Relaxed point defects in ZnAsLaO (P63mc)

Each is one defect in a periodic cell, named by the atoms that it adds and removes. Nearby atoms may have rearranged, and its site needn't be the most stable one. Unless it was free, the lattice is the bulk crystal's, which may come from another functional.

One interstitial As atom (As15La14O14Zn14, charge -1), loosely relaxed in r2SCAN:
57
Lattice="2.0463 10.6328 0 -8.1852 7.0886 0 -2.0463 3.5443 10.8356" pbc="T T T"
Zn -0.047 7.067 0.042
Zn -1.958 10.639 0.038
Zn -6.055 10.868 0.043
Zn -4.028 14.027 0.028
Zn -4.119 7.164 0.09
As -0.159 2.91 0.824
As -6.011 5.667 0.752
As -2.095 5.963 0.763
As -0.02 9.398 0.779
As -3.975 9.56 0.783
As -2.013 12.931 0.756
As -6.137 13.123 0.798
La -6.136 8.321 2.83
La -4.092 4.739 2.924
La -2.066 8.315 2.925
La -4.082 11.836 2.917
La 0.017 11.875 2.869
La -6.107 15.393 2.924
La 0.015 4.826 3.01
O -2.036 10.663 3.45
O -6.131 17.768 3.383
O -2.057 3.595 3.474
O -4.115 7.128 3.456
O -0.01 7.17 3.476
O -6.141 10.686 3.471
O -4.081 14.181 3.478
Zn -6.153 17.73 5.428
Zn -2.078 3.565 5.498
Zn -4.142 7.112 5.471
Zn -0.034 7.139 5.501
Zn -6.183 10.644 5.49
Zn -2.075 10.645 5.468
Zn -4.113 14.181 5.495
As -0.014 11.825 6.088
As -6.161 15.378 6.146
As -4.128 4.758 6.177
As -6.191 8.293 6.158
As -2.101 8.283 6.176
As -4.152 11.817 6.15
As -8.228 11.861 6.208
La -2.169 12.959 8.234
La -8.209 9.465 8.332
La -4.156 9.471 8.31
La -4.145 16.527 8.287
La -8.228 16.62 8.284
La -2.096 5.894 8.396
La -6.264 13.019 8.428
O -0.162 13.888 8.685
O -4.18 7.113 8.812
O -8.193 14.384 8.836
O -6.148 17.7 8.843
O -2.118 10.623 8.857
O -6.138 10.657 8.887
O -4.155 14.191 8.854
Zn -8.218 20.711 10.728
Zn -4.3 7.216 10.797
As -8.85 11.916 10.784

One interstitial As atom (As15La14O14Zn14, charge -3), loosely relaxed in r2SCAN:
57
Lattice="2.0463 10.6328 0 -8.1852 7.0886 0 -2.0463 3.5443 10.8356" pbc="T T T"
Zn -4.115 14.182 0.032
Zn -6.116 10.634 0.058
Zn -2.038 10.644 0.061
As -2.043 5.916 0.649
As 0.011 2.353 0.656
As -6.142 5.915 0.683
As -4.072 9.426 0.693
As 0.018 9.425 0.677
As -6.147 13.008 0.7
As -2.037 13.009 0.67
La -4.101 4.647 2.828
La -0.06 4.784 2.818
La 0.083 11.847 2.823
La -6.074 8.294 2.924
La -2.084 8.307 2.926
La -4.109 11.756 2.932
La -6.135 15.363 2.891
O -6.385 10.749 3.25
O -4.089 6.821 3.258
O -1.819 10.792 3.257
O -2.039 3.545 3.419
O 0.04 7.115 3.438
O -4.128 14.192 3.426
O -6.13 17.688 3.433
As -4.087 9.453 4.667
Zn -2.043 3.548 5.443
Zn -4.074 7.102 5.399
Zn -6.135 10.589 5.408
Zn -2.078 10.648 5.393
Zn -8.046 14.052 5.47
Zn -4.063 14.351 5.459
Zn -6.292 17.676 5.464
As -4.044 4.78 6.142
As -8.156 11.737 6.141
As -0.078 11.839 6.13
As -1.797 8.13 6.223
As -4.128 12.107 6.236
As -6.138 15.367 6.166
As -6.37 8.107 6.271
La -4.105 9.45 8.031
La -2.02 5.917 8.281
La -8.197 9.417 8.286
La -6.113 12.994 8.313
La -2.087 13.012 8.271
La -8.208 16.512 8.293
La -4.113 16.561 8.309
O -2.055 3.539 8.799
O -4.074 7.112 8.784
O -6.137 10.617 8.795
O -2.073 10.628 8.773
O -8.134 14.162 8.884
O -4.093 14.222 8.882
O -6.193 17.691 8.867
Zn -4.078 7.12 10.797
Zn -6.13 10.61 10.813
Zn -2.068 10.621 10.792
Zn -0.006 14.169 10.819

One interstitial As atom (As15La14O14Zn14, charge +2, atomic moments summing to 0.6 μB), loosely relaxed in r2SCAN:
57
Lattice="2.0463 10.6328 0 -8.1852 7.0886 0 -2.0463 3.5443 10.8356" pbc="T T T"
Zn -7.886 6.986 0.009
Zn -4.053 7.098 0
Zn -2.263 10.534 0.001
As 0.075 2.398 0.748
As 0.074 9.436 0.742
As -2.038 13.058 0.719
As -5.993 5.832 0.79
As -1.995 6.054 0.806
As -4.158 9.406 0.8
As -6.111 12.995 0.752
La -4.025 4.755 2.994
La 0.038 4.784 2.954
La -6.096 8.262 2.983
La -2.025 8.302 2.981
La -4.08 11.81 2.951
La -6.051 15.368 2.963
La 0.043 11.833 3.051
O 0.049 7.147 3.427
O -6.13 10.64 3.441
O -2.017 10.666 3.447
O -1.998 3.566 3.457
O -4.05 7.097 3.475
O -4.022 14.176 3.452
O -6.099 17.729 3.459
Zn -1.997 3.56 5.493
Zn -4.047 7.101 5.499
Zn -6.113 10.644 5.469
Zn -2.023 10.654 5.485
Zn -8.142 14.206 5.458
Zn -4.047 14.188 5.478
Zn -6.102 17.726 5.495
As -6.099 8.279 6.147
As -8.16 11.844 6.139
As -4.068 11.842 6.141
As -6.095 15.371 6.149
As -4.055 4.741 6.186
As -2.01 8.291 6.151
As 0.025 11.835 6.17
La -6.147 12.988 8.25
La -2.029 5.917 8.292
La -8.107 9.442 8.257
La -4.057 9.521 8.251
La -2.004 13.038 8.302
La -4.043 16.548 8.299
La -8.151 16.554 8.258
O -6.098 10.652 8.84
O -1.996 10.675 8.824
O -8.173 14.197 8.824
O -6.102 17.713 8.822
O -1.894 3.508 8.856
O -4.052 7.227 8.861
O -4.163 14.139 8.863
As -1.999 15.356 10.741
Zn -4.055 7.392 10.834
Zn -1.976 10.568 10.791
Zn -8.092 14.246 10.794
Zn -6.196 17.739 10.797

One interstitial As atom (As15La14O14Zn14, charge -2, atomic moments summing to 0.6 μB), loosely relaxed in r2SCAN:
57
Lattice="2.0463 10.6328 0 -8.1852 7.0886 0 -2.0463 3.5443 10.8356" pbc="T T T"
Zn -6.115 10.634 0.036
Zn -2.045 10.641 0.043
Zn 2.035 10.632 0.004
Zn -4.11 14.179 0.03
As 0.024 2.364 0.674
As -6.142 5.916 0.683
As -2.033 5.91 0.661
As -4.076 9.434 0.717
As 0.009 9.422 0.679
As -6.136 12.993 0.71
As -2.036 13.001 0.663
La -4.089 4.634 2.804
La -0.014 4.747 2.822
La 0.086 11.84 2.798
La -2.061 8.277 2.889
La -6.12 15.364 2.863
La -6.055 8.257 2.959
La -4.076 11.745 2.966
O -4.094 6.828 3.257
O -1.844 10.789 3.281
O -2.015 3.542 3.398
O 0.046 7.085 3.384
O -6.28 10.688 3.373
O -4.117 14.185 3.417
O -6.13 17.698 3.417
As -3.956 9.35 4.923
Zn -2.039 3.568 5.412
Zn -4.11 6.99 5.378
Zn -6.154 10.609 5.441
Zn -2.029 10.749 5.372
Zn -8.036 14.062 5.395
Zn -4.096 14.358 5.445
Zn -6.331 17.693 5.44
As -8.178 11.773 6.138
As -0.078 11.877 6.147
As -6.159 15.395 6.14
As -4.059 4.74 6.151
As -1.801 8.13 6.167
As -6.414 8.164 6.21
As -4.165 12.102 6.191
La -4.123 9.459 8.066
La -2.046 5.913 8.285
La -8.217 9.443 8.304
La -6.142 13.012 8.311
La -2.101 13.016 8.282
La -8.208 16.539 8.287
La -4.127 16.573 8.285
O -2.08 3.552 8.817
O -4.091 7.115 8.778
O -6.138 10.635 8.809
O -2.086 10.63 8.767
O -8.166 14.182 8.856
O -4.112 14.221 8.86
O -6.187 17.713 8.855
Zn -4.078 7.112 10.8
Zn -6.126 10.618 10.83
Zn -2.058 10.613 10.794

One interstitial La atom (As14La15O14Zn14, charge +3), loosely relaxed in r2SCAN:
57
Lattice="2.0463 10.6328 0 -8.1852 7.0886 0 -2.0463 3.5443 10.8356" pbc="T T T"
Zn -2.066 3.526 0.058
Zn 0 7.086 0.055
Zn -2.054 10.653 0.063
Zn -4.065 14.174 0.065
Zn -3.908 6.998 0.215
Zn 1.875 10.534 0.217
Zn -6.148 10.852 0.212
As -6.119 5.898 0.743
As -2.04 12.99 0.747
As -0.004 2.371 0.751
As -1.953 5.84 0.794
As -0.083 9.401 0.793
As -4.086 9.464 0.756
As -6.134 13.107 0.809
La -4.074 4.706 2.924
La -2.039 8.265 2.949
La -4.083 11.83 2.92
La -0.018 11.821 2.921
La 0.009 4.736 2.992
La -6.135 8.284 2.97
La -6.149 15.359 2.954
O -4.095 7.076 3.44
O -2.055 10.634 3.445
O -4.096 14.189 3.449
O -6.141 17.744 3.438
O -2.027 3.539 3.485
O -0.007 7.078 3.51
O -6.139 10.645 3.486
Zn -4.098 7.065 5.432
Zn -2.045 10.633 5.442
Zn -4.102 14.185 5.435
Zn -6.143 17.73 5.431
Zn -2.042 3.534 5.493
Zn -6.127 10.641 5.5
Zn -8.201 14.172 5.516
As -6.116 8.254 6.148
As -4.049 11.819 6.146
As -4.127 4.706 6.154
As -2.084 8.313 6.16
As -0.027 11.784 6.16
As -6.148 15.398 6.151
As -8.191 11.809 6.266
La -2.331 6.061 8.057
La -8.192 9.137 8.057
La -5.867 13.136 8.057
La -4.1 16.541 8.341
La -4.132 9.533 8.376
La -1.966 12.992 8.37
La -8.24 16.473 8.374
O -4.162 7.16 8.85
O -2.052 10.638 8.875
O -6.175 10.702 8.949
O -4.006 14.198 8.854
O -6.173 17.633 8.854
O -1.984 3.563 8.952
O -8.205 14.124 8.958
La -8.19 11.824 9.691

One interstitial La atom (As14La15O14Zn14, charge +2, atomic moments summing to 0.6 μB), loosely relaxed in r2SCAN:
57
Lattice="2.0463 10.6328 0 -8.1852 7.0886 0 -2.0463 3.5443 10.8356" pbc="T T T"
Zn -2.078 3.54 0.049
Zn 0.009 7.087 0.051
Zn -2.05 10.649 0.064
Zn -4.06 14.17 0.064
Zn -3.911 6.981 0.207
Zn 1.883 10.552 0.213
Zn -6.162 10.851 0.199
As -2.039 12.984 0.75
As -0.029 2.4 0.773
As -1.948 5.845 0.795
As -6.123 5.882 0.774
As -0.072 9.404 0.795
As -4.083 9.461 0.761
As -6.128 13.102 0.811
La -4.08 4.702 2.919
La -2.039 8.265 2.936
La -4.082 11.824 2.921
La -0.016 11.822 2.922
La 0.004 4.733 2.99
La -6.134 8.284 2.968
La -6.145 15.358 2.955
O -4.093 7.077 3.437
O -2.051 10.63 3.442
O -4.092 14.18 3.447
O -6.139 17.749 3.433
O -2.033 3.539 3.484
O -0.009 7.079 3.499
O -6.139 10.643 3.482
Zn -4.094 7.066 5.434
Zn -2.043 10.632 5.444
Zn -4.099 14.177 5.442
Zn -6.144 17.73 5.431
Zn -2.042 3.538 5.495
Zn -6.124 10.646 5.501
Zn -8.192 14.169 5.509
As -6.115 8.255 6.138
As -2.076 8.306 6.149
As -4.046 11.819 6.141
As -6.141 15.397 6.134
As -4.123 4.714 6.152
As -0.021 11.788 6.154
As -8.192 11.81 6.252
La -2.306 6.075 8.083
La -8.179 9.161 8.085
La -5.914 13.122 8.109
La -4.097 16.532 8.336
La -4.135 9.55 8.355
La -1.974 12.992 8.363
La -8.224 16.473 8.352
O -4.173 7.158 8.847
O -2.015 3.564 8.932
O -2.044 10.637 8.876
O -8.215 14.143 8.947
O -3.995 14.204 8.865
O -6.165 17.636 8.855
O -6.178 10.661 8.953
La -8.206 11.81 9.733

O in place of one As atom (As13La14O15Zn14, charge +1), loosely relaxed in r2SCAN:
56
Lattice="2.0463 10.6328 0 -8.1852 7.0886 0 -2.0463 3.5443 10.8356" pbc="T T T"
Zn -0.005 0.241 0.028
O 0.001 2.361 0.043
Zn -1.838 3.433 0.029
Zn -6.351 10.498 0.029
Zn -4.061 7.037 0.064
Zn 0.036 7.149 0.061
Zn -2.106 10.634 0.06
Zn -4.095 14.172 0.069
As -1.959 5.843 0.742
As -6.178 5.965 0.742
As -4.178 9.417 0.735
As 0.03 9.55 0.737
As -6.166 12.911 0.732
As -1.961 13.002 0.742
La -4.067 4.702 2.892
La -2.043 8.27 2.895
La -4.123 11.802 2.877
La -6.123 15.387 2.886
La 0.016 4.802 2.968
La -6.066 8.223 2.959
La -0.066 11.776 2.972
O -1.969 3.505 3.395
O -4.073 7.069 3.448
O 0.008 7.112 3.443
O -6.207 10.58 3.395
O -2.074 10.63 3.446
O -4.093 14.172 3.399
O -6.137 17.805 3.394
Zn -4.096 14.173 5.443
Zn -2.032 3.538 5.451
Zn -4.068 7.058 5.496
Zn -6.157 10.611 5.452
Zn -2.07 10.628 5.496
Zn -8.174 14.201 5.491
Zn -6.141 17.735 5.453
As -4.095 4.706 6.13
As -6.134 8.259 6.148
As -2.05 8.275 6.149
As -8.188 11.822 6.147
As -4.123 11.814 6.122
As -6.131 15.378 6.132
As -0.005 11.818 6.153
La -2.055 5.907 8.302
La -8.196 9.452 8.335
La -4.085 9.45 8.324
La -6.154 12.992 8.321
La -2.054 13.012 8.319
La -8.19 16.531 8.33
La -4.091 16.543 8.318
O -2.046 3.564 8.859
O -4.081 7.082 8.857
O -6.125 10.616 8.871
O -2.036 10.663 8.868
O -8.201 14.166 8.859
O -4.117 14.18 8.868
O -6.136 17.72 8.886

O in place of one La atom (As14La13O15Zn14, charge -1), loosely relaxed in r2SCAN:
56
Lattice="2.0463 10.6328 0 -8.1852 7.0886 0 -2.0463 3.5443 10.8356" pbc="T T T"
Zn -4.101 7.036 0.002
Zn -4.04 14.172 0.005
Zn -6.111 17.638 0
Zn -2.007 3.484 0.069
Zn -0.005 7.041 0.066
Zn -6.122 10.633 0.086
Zn -2.031 10.588 0.064
As -6.125 5.872 0.703
As 0.033 2.306 0.783
As -2.041 5.846 0.785
As -4.089 9.428 0.781
As -0.006 9.39 0.799
As -2.011 12.946 0.794
As -6.125 12.991 0.786
La -0.003 4.68 2.786
La -4.1 4.7 2.852
La -6.134 8.211 2.883
La -2.051 8.225 2.871
La -4.094 11.776 2.872
La 0.009 11.764 2.885
La -6.127 15.338 2.868
O -2.027 3.511 3.415
O -4.089 7.049 3.386
O -0.006 7.019 3.393
O -6.159 10.594 3.408
O -2.058 10.59 3.403
O -4.096 14.148 3.39
O -6.139 17.685 3.424
Zn -2.177 3.444 5.409
Zn -4.149 7.07 5.402
Zn -0.052 7.055 5.384
Zn -6.135 10.515 5.415
Zn -2.079 10.617 5.408
Zn -4.139 14.141 5.402
Zn -6.178 17.697 5.456
As -8.202 11.669 6.007
As -4.12 4.701 6.078
As -2.046 8.233 6.103
As -4.114 11.783 6.086
As -6.167 15.286 6.095
As -6.154 8.203 6.159
As -0.003 11.773 6.152
O -8.171 11.743 7.769
La -1.99 5.836 8.381
La -4.066 9.412 8.358
La -6.176 12.956 8.405
La -2.084 12.957 8.364
La -8.142 16.535 8.364
La -4.06 16.489 8.38
O -4.084 7.064 8.905
O -2.026 10.588 8.894
O -4.076 14.158 8.89
O -8.2 14.274 8.934
O -2.577 3.754 8.986
O -5.581 10.881 8.993
O -6.091 17.21 8.952

O in place of one La atom (As14La13O15Zn14, charge -3), loosely relaxed in r2SCAN:
56
Lattice="2.0463 10.6328 0 -8.1852 7.0886 0 -2.0463 3.5443 10.8356" pbc="T T T"
Zn -4.105 7.088 0.035
Zn -1.995 3.552 0.095
Zn -8.159 7.102 0.061
Zn 0.02 7.098 0.096
Zn -6.136 10.68 0.078
Zn -2.061 10.658 0.122
Zn -4.069 14.196 0.094
As 0.045 2.376 0.827
As -6.129 5.916 0.774
As -2.021 5.911 0.791
As -4.104 9.462 0.8
As 0.007 9.464 0.824
As -6.132 13.012 0.836
As -1.998 13.013 0.822
La 0.019 4.747 2.939
La -4.088 4.758 2.897
La -2.037 8.276 2.884
La -4.099 11.818 2.896
La -0.007 11.853 2.912
La -6.118 15.373 2.93
La -6.131 8.291 2.961
O -2.096 10.61 3.35
O -2.036 3.618 3.408
O -4.082 7.117 3.404
O 0.017 7.123 3.409
O -6.143 10.634 3.448
O -4.064 14.181 3.392
O -6.18 17.758 3.546
Zn -4.078 7.137 5.444
Zn -2.187 10.543 5.378
Zn -4.006 14.112 5.426
Zn -8.137 14.152 5.44
Zn -1.98 3.704 5.464
Zn -6.181 10.636 5.509
Zn -5.84 17.569 5.532
As -0.46 12.058 6.03
As -4.087 4.766 6.107
As -1.988 8.259 6.125
As -4.117 11.791 6.131
As -6.045 15.225 6.11
As -6.048 8.32 6.194
As -8.168 11.856 6.193
O -7.315 18.089 6.679
La -2.033 5.909 8.343
La -4.065 9.49 8.348
La -8.121 16.597 8.305
La -6.139 13.02 8.372
La -2.087 13.036 8.438
La -4.06 16.56 8.359
O -4.04 7.121 8.918
O -2.017 10.656 8.922
O -8.193 14.199 8.906
O -4.102 14.207 8.931
O -2.484 3.819 9.005
O -5.689 10.9 8.979
O -6.069 17.123 9.075

O in place of one La atom (As14La13O15Zn14, charge -5), relaxed in r2SCAN:
56
Lattice="2.0463 10.6328 0 -8.1852 7.0886 0 -2.0463 3.5443 10.8356" pbc="T T T"
Zn -2.011 3.443 0.027
Zn -4.074 7.014 0.024
Zn -6.203 10.643 0.015
Zn -4.055 14.126 0.014
Zn -0.024 7.063 0.077
Zn -2.069 10.53 0.05
As 0.017 2.309 0.817
As -6.078 5.812 0.771
As -2.021 5.799 0.79
As -4.143 9.425 0.783
As -0.005 9.399 0.77
As -2.019 12.913 0.77
As -6.131 12.994 0.788
La -2.041 8.234 2.822
La -6.145 15.341 2.835
La -4.082 4.669 2.866
La 0.011 4.676 2.854
La -6.141 8.218 2.886
La -4.099 11.769 2.874
La 0.011 11.753 2.861
O 0.002 7.092 3.339
O -2.071 3.478 3.383
O -4.1 7.032 3.37
O -6.12 10.566 3.397
O -2.065 10.594 3.376
O -4.101 14.134 3.382
O -6.139 17.684 3.409
Zn -2.047 3.484 5.44
Zn -4.123 7.059 5.407
Zn 0.003 7.061 5.365
Zn -2.039 10.606 5.414
Zn -4.117 14.124 5.422
Zn -6.168 10.551 5.458
Zn -6.15 17.699 5.478
As -8.204 11.803 5.931
As -4.119 4.682 6.042
As -2.051 8.233 6.041
As -6.151 8.215 6.134
As -4.128 11.764 6.063
As -0.027 11.798 6.108
As -6.157 15.314 6.075
La -1.927 5.784 8.241
La -4.045 9.355 8.288
La -2.175 12.956 8.345
La -4.081 16.437 8.325
La -8.139 16.612 8.27
La -6.444 12.763 8.383
O -4.1 7.031 8.87
O -2.045 10.578 8.887
O -4.172 14.131 8.879
O -8.274 14.452 8.864
O -6.072 17.266 8.935
O -5.562 10.758 8.995
O -0.667 14.387 8.963
O -8.315 11.817 9.153
Zn -9.551 10.822 10.397

O in place of one La atom (As14La13O15Zn14, charge -2, atomic moments summing to 0.6 μB), loosely relaxed in r2SCAN:
56
Lattice="2.0463 10.6328 0 -8.1852 7.0886 0 -2.0463 3.5443 10.8356" pbc="T T T"
Zn -4.107 7.043 0.006
Zn -4.053 14.175 0.009
Zn -6.123 17.645 0
Zn -2.02 3.485 0.071
Zn -0.008 7.045 0.071
Zn -6.133 10.64 0.088
Zn -2.047 10.598 0.063
As -6.126 5.875 0.698
As 0.032 2.309 0.781
As -2.043 5.846 0.785
As -4.093 9.431 0.783
As -0.013 9.394 0.795
As -6.127 12.991 0.791
As -2.018 12.952 0.797
La 0.016 4.679 2.789
La -4.098 4.692 2.856
La -6.135 8.216 2.883
La -2.051 8.226 2.875
La -4.096 11.779 2.879
La 0.016 11.768 2.903
La -6.122 15.315 2.866
O -2.028 3.516 3.413
O -4.096 7.046 3.387
O -0.014 7.024 3.389
O -6.151 10.588 3.411
O -2.057 10.592 3.405
O -4.089 14.148 3.398
O -6.133 17.671 3.418
Zn -2.151 3.439 5.425
Zn -0.032 7.046 5.39
Zn -4.141 7.068 5.415
Zn -6.121 10.52 5.43
Zn -2.051 10.601 5.428
Zn -4.12 14.138 5.422
Zn -6.165 17.695 5.467
As -8.197 11.684 5.993
As -4.113 4.699 6.077
As -2.043 8.22 6.097
As -4.103 11.774 6.083
As -6.159 15.294 6.089
As -6.151 8.207 6.153
As -0.002 11.771 6.162
O -8.176 11.747 7.769
La -4.073 9.412 8.337
La -2.088 12.958 8.34
La -1.995 5.835 8.364
La -6.192 12.949 8.387
La -8.147 16.539 8.351
La -4.067 16.488 8.359
O -4.094 7.068 8.905
O -2.032 10.589 8.895
O -4.082 14.155 8.886
O -8.208 14.279 8.933
O -2.587 3.758 8.983
O -5.593 10.872 8.988
O -6.094 17.214 8.951

O in place of one Zn atom (As14La14O15Zn13, charge -2), loosely relaxed in r2SCAN:
56
Lattice="2.0463 10.6328 0 -8.1852 7.0886 0 -2.0463 3.5443 10.8356" pbc="T T T"
Zn -4.109 6.986 0.038
Zn -0.013 7.061 0.03
Zn -2.037 10.547 0.038
Zn -4.08 14.15 0.036
As -0.002 1.985 0.45
As -2.019 5.805 0.678
As -6.157 5.855 0.701
As -4.119 9.385 0.674
As -0.001 9.386 0.703
As -6.147 12.883 0.669
As -2.017 12.934 0.675
O -8.163 9.475 2.318
La -4.126 4.712 2.821
La -6.179 8.237 2.834
La -2.025 8.242 2.813
La -4.055 11.77 2.848
La 0.076 11.78 2.827
La -6.147 15.314 2.78
La -0.001 4.64 2.877
O -2.159 3.566 3.421
O -4.075 7.058 3.393
O -0.009 7.073 3.399
O -2.049 10.587 3.405
O -6 10.655 3.438
O -4.107 14.121 3.4
O -6.132 17.56 3.434
Zn -2.088 3.514 5.423
Zn -4.102 7.07 5.404
Zn -6.083 10.608 5.436
Zn -2.028 10.616 5.421
Zn -8.179 14.15 5.41
Zn -4.109 14.139 5.419
Zn -6.134 17.663 5.44
As -4.137 4.71 6.115
As -6.153 8.249 6.119
As -2.052 8.259 6.099
As -8.173 11.774 6.07
As 0.011 11.791 6.118
As -6.145 15.313 6.145
As -4.06 11.803 6.162
La -2.055 5.871 8.118
La -4.096 9.432 8.281
La -6.122 12.957 8.286
La -8.194 16.512 8.283
La -4.115 16.523 8.286
La -8.261 9.478 8.383
La -1.98 13.025 8.395
O -2.04 3.63 8.655
O -4.099 7.063 8.771
O -6.132 10.602 8.822
O -2.034 10.597 8.817
O -8.175 14.128 8.762
O -4.093 14.161 8.825
O -6.161 17.687 8.826
Zn -4.035 6.995 10.787
Zn -8.251 14.074 10.773

O in place of one Zn atom (As14La14O15Zn13, charge -4), loosely relaxed in r2SCAN:
56
Lattice="2.0463 10.6328 0 -8.1852 7.0886 0 -2.0463 3.5443 10.8356" pbc="T T T"
Zn -4.126 7.011 0.02
Zn -0.005 7.077 0.019
Zn -2.022 10.549 0.022
Zn -4.061 14.172 0.012
As 0 2.202 0.426
As -6.19 5.889 0.633
As -6.119 12.921 0.632
As -2.003 12.946 0.633
As -2.036 5.864 0.656
As -4.106 9.404 0.651
As 0.028 9.411 0.665
La -6.179 15.249 2.736
La -0.009 4.463 2.833
La -4.173 4.781 2.781
La -2.025 8.242 2.804
La -6.332 8.321 2.813
La -3.984 11.785 2.808
La 0.214 11.857 2.806
O -2.279 3.639 3.368
O -0.031 7.046 3.377
O -4.084 7.091 3.382
O -2.028 10.566 3.388
O -5.901 10.724 3.388
O -4.103 14.128 3.38
O -6.121 17.408 3.412
O -8.185 9.408 3.54
Zn -2.076 3.51 5.371
Zn -0.005 7.029 5.377
Zn -4.103 7.069 5.383
Zn -6.101 10.605 5.385
Zn -2.023 10.589 5.393
Zn -4.102 14.139 5.401
Zn -6.13 17.652 5.401
As -4.134 4.71 6.107
As -6.141 8.24 6.114
As -2.048 8.235 6.108
As -8.175 11.774 6.085
As -4.06 11.793 6.138
As 0.003 11.768 6.099
As -6.151 15.291 6.137
La -2.053 5.807 8.242
La -4.1 9.417 8.266
La -8.249 9.451 8.323
La -6.132 12.954 8.277
La -1.995 12.992 8.346
La -8.195 16.49 8.265
La -4.101 16.516 8.271
O -2.05 3.494 8.551
O -4.125 7.081 8.759
O -6.124 10.605 8.797
O -2.036 10.579 8.8
O -8.149 14.141 8.755
O -4.099 14.158 8.804
O -6.151 17.668 8.791
Zn -4.032 7.05 10.809
Zn -8.242 14.112 10.81

O in place of one Zn atom (As14La14O15Zn13, charge -1, atomic moments summing to 0.6 μB), relaxed in r2SCAN:
56
Lattice="2.0463 10.6328 0 -8.1852 7.0886 0 -2.0463 3.5443 10.8356" pbc="T T T"
Zn -4.101 6.972 0.029
Zn 0.044 7.062 0.004
Zn -2.01 10.582 0.015
Zn -4.062 14.153 0.033
As -0.016 1.941 0.434
As -1.987 5.829 0.669
As -6.186 5.871 0.69
As -4.086 9.375 0.675
As 0.032 9.425 0.687
As -6.141 12.872 0.673
As -1.998 12.95 0.678
O -8.19 9.453 2.261
La -4.133 4.714 2.842
La -6.147 15.305 2.823
La -0.006 4.63 2.897
La -6.199 8.239 2.861
La -2.039 8.237 2.875
La -4.062 11.775 2.866
La 0.051 11.795 2.895
O -2.158 3.566 3.428
O -4.074 7.07 3.403
O -0.011 7.071 3.4
O -6.016 10.642 3.427
O -2.056 10.585 3.41
O -4.112 14.123 3.404
O -6.146 17.562 3.434
Zn -2.085 3.524 5.435
Zn -4.115 7.075 5.421
Zn -6.096 10.604 5.433
Zn -2.035 10.617 5.432
Zn -8.18 14.143 5.417
Zn -4.114 14.136 5.427
Zn -6.14 17.664 5.443
As -4.144 4.712 6.107
As -6.166 8.253 6.123
As -2.052 8.259 6.1
As -8.171 11.772 6.083
As 0.007 11.793 6.123
As -6.15 15.315 6.14
As -4.071 11.797 6.155
La -2.058 5.858 8.107
La -4.1 9.437 8.269
La -6.119 12.955 8.272
La -1.994 13.023 8.334
La -8.19 16.505 8.277
La -4.122 16.531 8.28
La -8.267 9.478 8.379
O -2.058 3.612 8.65
O -4.099 7.068 8.754
O -6.137 10.601 8.823
O -2.022 10.606 8.813
O -8.178 14.113 8.767
O -4.09 14.165 8.819
O -6.167 17.691 8.83
Zn -4.012 6.995 10.759
Zn -8.191 14.059 10.766

O in place of one Zn atom (As14La14O15Zn13, charge -3, atomic moments summing to 0.6 μB), loosely relaxed in r2SCAN:
56
Lattice="2.0463 10.6328 0 -8.1852 7.0886 0 -2.0463 3.5443 10.8356" pbc="T T T"
Zn -4.109 6.996 0.002
As -0.017 2.17 0.431
As -6.207 5.894 0.629
As -2.008 5.879 0.648
As 0.032 9.422 0.649
As -6.128 12.899 0.636
As -2.006 12.964 0.638
As -4.082 9.39 0.651
La -4.184 4.78 2.801
La -3.985 11.782 2.827
La -6.172 15.239 2.786
La -0.012 4.477 2.869
La -2.053 8.24 2.859
La -6.335 8.319 2.856
La 0.198 11.875 2.851
O -2.281 3.65 3.367
O -4.085 7.093 3.39
O -0.036 7.056 3.381
O -2.024 10.561 3.393
O -5.903 10.717 3.386
O -4.102 14.123 3.388
O -6.135 17.413 3.412
O -8.19 9.419 3.554
Zn -2.078 3.518 5.374
Zn -0.007 7.032 5.386
Zn -4.112 7.071 5.396
Zn -6.105 10.603 5.385
Zn -2.023 10.592 5.401
Zn -4.103 14.138 5.411
Zn -6.135 17.651 5.406
As -4.136 4.714 6.1
As -6.148 8.241 6.117
As -2.051 8.236 6.107
As -8.175 11.777 6.086
As -4.065 11.79 6.13
As 0.003 11.772 6.097
As -6.152 15.292 6.133
La -2.058 5.805 8.214
La -4.103 9.419 8.247
La -8.188 16.483 8.25
La -8.256 9.45 8.314
La -6.131 12.953 8.262
La -1.998 12.995 8.287
La -4.104 16.521 8.263
O -2.06 3.5 8.546
O -4.12 7.084 8.757
O -6.128 10.601 8.792
O -2.028 10.584 8.778
O -8.153 14.129 8.761
O -4.094 14.158 8.795
O -6.155 17.667 8.789
Zn -4.022 7.047 10.797
Zn -2.005 10.614 10.81
Zn -8.207 14.076 10.795
Zn -4.052 14.123 10.833
Zn -6.105 17.712 10.834

As in place of one O atom (As15La14O13Zn14, charge -1), loosely relaxed in r2SCAN:
56
Lattice="2.0463 10.6328 0 -8.1852 7.0886 0 -2.0463 3.5443 10.8356" pbc="T T T"
Zn -2.036 3.56 0.014
Zn -4.076 7.078 0.015
Zn -0.013 7.077 0.014
Zn -6.132 17.718 0.084
As -0.001 2.371 0.684
As -6.107 5.895 0.682
As -2.037 5.903 0.73
As -0.001 9.43 0.678
As -4.036 9.467 0.653
As -6.136 12.937 0.653
As -2.076 13.027 0.657
La -5.898 8.416 2.821
La -0.231 11.943 2.832
La -6.133 15.08 2.823
La -0.041 4.634 2.891
La -4.137 4.809 2.895
La -1.947 8.27 2.89
La -4.087 11.812 2.874
O -2.128 3.62 3.444
O -0.023 6.968 3.441
O -3.981 7.127 3.437
O -2.128 10.611 3.441
O -6.108 10.715 3.444
O -4.031 14.112 3.439
As -6.134 17.724 3.413
Zn -2.071 3.545 5.482
Zn -4.089 7.106 5.474
Zn -6.135 10.637 5.486
Zn -2.048 10.62 5.483
Zn -8.18 14.141 5.479
Zn -4.081 14.173 5.479
Zn -6.155 17.721 5.727
As -4.108 4.751 6.149
As -2.035 8.265 6.144
As -6.101 8.304 6.216
As -8.198 11.788 6.152
As -4.089 11.818 6.159
As -0.063 11.849 6.223
As -6.147 15.295 6.21
La -2.057 5.897 8.314
La -8.195 9.46 8.312
La -4.097 9.453 8.316
La -6.132 12.996 8.301
La -2.046 12.998 8.334
La -8.196 16.526 8.277
La -4.102 16.552 8.273
O -4.087 7.093 8.834
O -6.124 10.644 8.836
O -2.047 10.617 8.835
O -8.19 14.151 8.814
O -4.081 14.201 8.82
O -6.16 17.719 8.812
O -2.048 3.562 8.854
Zn -8.193 14.138 10.824
Zn -4.059 14.196 10.828
Zn -6.164 17.736 10.822
